Relaxed structures from a DFT study of Si2H6 adsorbed on Cu(111)

They can include metastable forms and reference structures, such as a clean host or a free molecule. Learned potentials proposed many of the starting structures, and made any amorphous part.

A slab (Cu64H6Si2), relaxed in rev-vdW-DF2 with the first 32 atoms held:
72
Lattice="10.2041 0 0 -5.102 8.837 0 0 0 22.5" pbc="T T F"
Cu 1.276 0.736 6
Cu 3.826 0.736 6
Cu 6.378 0.736 6
Cu 8.929 0.736 6
Cu 0 2.946 6
Cu 2.551 2.946 6
Cu 5.102 2.946 6
Cu 7.653 2.946 6
Cu -1.276 5.155 6
Cu 1.275 5.155 6
Cu 3.826 5.155 6
Cu 6.378 5.155 6
Cu -2.551 7.364 6
Cu 0 7.364 6
Cu 2.551 7.364 6
Cu 5.102 7.364 6
Cu 0 0 8.083
Cu 2.551 0 8.083
Cu 5.102 0 8.083
Cu 7.653 0 8.083
Cu -1.276 2.209 8.083
Cu 1.275 2.209 8.083
Cu 3.826 2.209 8.083
Cu 6.378 2.209 8.083
Cu -2.551 4.418 8.083
Cu 0 4.418 8.083
Cu 2.551 4.418 8.083
Cu 5.102 4.418 8.083
Cu -3.827 6.628 8.083
Cu -1.276 6.628 8.083
Cu 1.276 6.628 8.083
Cu 3.826 6.628 8.083
Cu -0.036 1.494 10.142
Cu 2.525 1.487 10.149
Cu 7.619 1.496 10.141
Cu -1.319 3.708 10.145
Cu 1.239 3.704 10.141
Cu -0.043 5.908 10.145
Cu 2.527 5.905 10.147
Cu -1.313 8.108 10.147
Cu 1.247 8.117 10.129
Cu 3.8 8.117 10.143
Cu 5.076 1.504 10.15
Cu 3.81 3.695 10.167
Cu 6.333 3.715 10.195
Cu -2.605 5.914 10.198
Cu 5.09 5.9 10.173
Cu -3.843 8.11 10.17
Cu 6.361 0.732 12.183
Cu 1.215 0.79 12.195
Cu 3.785 0.762 12.168
Cu 8.891 0.76 12.211
Cu 7.635 2.942 12.194
Cu -0.047 2.974 12.211
Cu 2.474 2.97 12.185
Cu -1.301 5.166 12.209
Cu 1.237 5.177 12.204
Cu 3.775 5.191 12.214
Cu -0.001 7.386 12.175
Cu 2.521 7.383 12.206
Cu 5.045 7.413 12.199
Cu 5.044 2.92 12.27
Cu -2.573 7.441 12.27
Cu 6.343 5.177 12.409
H 4.789 2.631 13.954
H -2.287 7.712 13.955
Si 5.392 4.089 14.287
Si -2.872 6.245 14.281
H 4.26 4.764 14.998
H -1.729 5.578 14.982
H 6.391 3.708 15.34
H 6.337 6.608 15.344

A slab (Cu64H6Si2), relaxed in rev-vdW-DF2 with the first 32 atoms held:
72
Lattice="10.2041 0 0 -5.102 8.837 0 0 0 22.5" pbc="T T F"
Cu 1.276 0.736 6
Cu 3.826 0.736 6
Cu 6.378 0.736 6
Cu 8.929 0.736 6
Cu 0 2.946 6
Cu 2.551 2.946 6
Cu 5.102 2.946 6
Cu 7.653 2.946 6
Cu -1.276 5.155 6
Cu 1.275 5.155 6
Cu 3.826 5.155 6
Cu 6.378 5.155 6
Cu -2.551 7.364 6
Cu 0 7.364 6
Cu 2.551 7.364 6
Cu 5.102 7.364 6
Cu 0 0 8.083
Cu 2.551 0 8.083
Cu 5.102 0 8.083
Cu 7.653 0 8.083
Cu -1.276 2.209 8.083
Cu 1.275 2.209 8.083
Cu 3.826 2.209 8.083
Cu 6.378 2.209 8.083
Cu -2.551 4.418 8.083
Cu 0 4.418 8.083
Cu 2.551 4.418 8.083
Cu 5.102 4.418 8.083
Cu -3.827 6.628 8.083
Cu -1.276 6.628 8.083
Cu 1.276 6.628 8.083
Cu 3.826 6.628 8.083
Cu -0.032 1.503 10.146
Cu 2.52 1.497 10.14
Cu 5.07 1.488 10.141
Cu 7.623 1.484 10.141
Cu 6.351 3.704 10.142
Cu -2.563 5.913 10.147
Cu 5.059 5.918 10.142
Cu -3.858 8.128 10.127
Cu -1.303 8.12 10.138
Cu 1.248 8.106 10.145
Cu 3.789 8.116 10.142
Cu -1.304 3.711 10.158
Cu 1.247 3.718 10.159
Cu 3.799 3.718 10.16
Cu -0.021 5.893 10.197
Cu 2.507 5.894 10.195
Cu 1.234 0.781 12.205
Cu 3.784 0.769 12.211
Cu 6.334 0.755 12.207
Cu 8.886 0.769 12.203
Cu 5.077 2.943 12.191
Cu 7.595 2.937 12.18
Cu -0.034 2.966 12.204
Cu 2.525 2.95 12.187
Cu 6.335 5.183 12.161
Cu -2.607 7.429 12.182
Cu -0.059 7.427 12.192
Cu 2.501 7.413 12.208
Cu 5.074 7.434 12.173
Cu -1.377 5.189 12.279
Cu 3.839 5.178 12.267
Cu 1.234 5.186 12.398
H -1.72 5.067 13.981
H 4.196 5.314 13.972
Si -0.161 4.822 14.28
Si 2.638 5.547 14.276
H -0.14 3.505 14.993
H 2.622 6.875 14.967
H 2.449 4.499 15.334
H 0.032 5.878 15.331

A slab (Cu64H6Si2), relaxed in rev-vdW-DF2 with the first 32 atoms held:
72
Lattice="10.2041 0 0 -5.102 8.837 0 0 0 22.5" pbc="T T F"
Cu 1.276 0.736 6
Cu 3.826 0.736 6
Cu 6.378 0.736 6
Cu 8.929 0.736 6
Cu 0 2.946 6
Cu 2.551 2.946 6
Cu 5.102 2.946 6
Cu 7.653 2.946 6
Cu -1.276 5.155 6
Cu 1.275 5.155 6
Cu 3.826 5.155 6
Cu 6.378 5.155 6
Cu -2.551 7.364 6
Cu 0 7.364 6
Cu 2.551 7.364 6
Cu 5.102 7.364 6
Cu 0 0 8.083
Cu 2.551 0 8.083
Cu 5.102 0 8.083
Cu 7.653 0 8.083
Cu -1.276 2.209 8.083
Cu 1.275 2.209 8.083
Cu 3.826 2.209 8.083
Cu 6.378 2.209 8.083
Cu -2.551 4.418 8.083
Cu 0 4.418 8.083
Cu 2.551 4.418 8.083
Cu 5.102 4.418 8.083
Cu -3.827 6.628 8.083
Cu -1.276 6.628 8.083
Cu 1.276 6.628 8.083
Cu 3.826 6.628 8.083
Cu -0.045 1.498 10.142
Cu 2.517 1.485 10.142
Cu 5.076 1.494 10.141
Cu 7.62 1.499 10.141
Cu 3.796 3.703 10.14
Cu 6.358 3.704 10.145
Cu 2.513 5.907 10.14
Cu 5.071 5.906 10.138
Cu -3.852 8.101 10.147
Cu 1.232 8.114 10.145
Cu 3.786 8.115 10.126
Cu -1.301 3.719 10.196
Cu 1.229 3.688 10.16
Cu -2.564 5.909 10.198
Cu -0.047 5.898 10.159
Cu -1.316 8.11 10.158
Cu 8.852 0.726 12.172
Cu 1.229 0.76 12.162
Cu 3.803 0.792 12.179
Cu 6.326 0.758 12.202
Cu 2.539 2.97 12.19
Cu 5.062 2.975 12.207
Cu 7.584 2.966 12.208
Cu 1.256 5.177 12.187
Cu 3.775 5.177 12.211
Cu 6.291 5.176 12.192
Cu -0.036 7.386 12.203
Cu 2.489 7.379 12.204
Cu 5.016 7.381 12.182
Cu -0.016 2.924 12.269
Cu -2.633 7.436 12.28
Cu -1.327 5.176 12.398
H 0.043 2.544 13.965
H -2.703 7.791 13.976
Si -0.942 3.774 14.275
Si -1.719 6.557 14.283
H 8.105 3.123 14.968
H -0.568 7.198 14.993
H -0.129 4.454 15.337
H -2.546 5.872 15.331

A slab (Cu64H6Si2), relaxed in rev-vdW-DF2 with the first 32 atoms held:
72
Lattice="10.2041 0 0 -5.102 8.837 0 0 0 22.5" pbc="T T F"
Cu 1.276 0.736 6
Cu 3.826 0.736 6
Cu 6.378 0.736 6
Cu 8.929 0.736 6
Cu 0 2.946 6
Cu 2.551 2.946 6
Cu 5.102 2.946 6
Cu 7.653 2.946 6
Cu -1.276 5.155 6
Cu 1.275 5.155 6
Cu 3.826 5.155 6
Cu 6.378 5.155 6
Cu -2.551 7.364 6
Cu 0 7.364 6
Cu 2.551 7.364 6
Cu 5.102 7.364 6
Cu 0 0 8.083
Cu 2.551 0 8.083
Cu 5.102 0 8.083
Cu 7.653 0 8.083
Cu -1.276 2.209 8.083
Cu 1.275 2.209 8.083
Cu 3.826 2.209 8.083
Cu 6.378 2.209 8.083
Cu -2.551 4.418 8.083
Cu 0 4.418 8.083
Cu 2.551 4.418 8.083
Cu 5.102 4.418 8.083
Cu -3.827 6.628 8.083
Cu -1.276 6.628 8.083
Cu 1.276 6.628 8.083
Cu 3.826 6.628 8.083
Cu -0.034 1.485 10.142
Cu 2.525 1.494 10.141
Cu 5.069 1.498 10.142
Cu 7.607 1.497 10.142
Cu 1.245 3.702 10.141
Cu 3.806 3.704 10.145
Cu -0.038 5.907 10.141
Cu 2.52 5.906 10.138
Cu -1.319 8.114 10.145
Cu 1.235 8.114 10.126
Cu 3.801 8.101 10.147
Cu -1.322 3.688 10.16
Cu 6.352 3.719 10.196
Cu -2.598 5.898 10.159
Cu 5.089 5.909 10.198
Cu -3.867 8.11 10.158
Cu 6.301 0.726 12.173
Cu 1.252 0.792 12.179
Cu 3.775 0.758 12.202
Cu 8.882 0.76 12.162
Cu -0.013 2.97 12.19
Cu 2.511 2.975 12.208
Cu 5.032 2.966 12.207
Cu -1.295 5.176 12.188
Cu 1.224 5.177 12.211
Cu 3.74 5.176 12.192
Cu -2.587 7.386 12.204
Cu -0.062 7.379 12.204
Cu 2.465 7.381 12.182
Cu 7.637 2.924 12.268
Cu 5.019 7.435 12.279
Cu 6.326 5.176 12.398
H 7.692 2.54 13.963
H 4.953 7.793 13.975
Si 6.708 3.772 14.273
Si 5.935 6.558 14.282
H 5.55 3.12 14.963
H -3.117 7.198 14.991
H 7.52 4.45 15.338
H 5.109 5.873 15.332
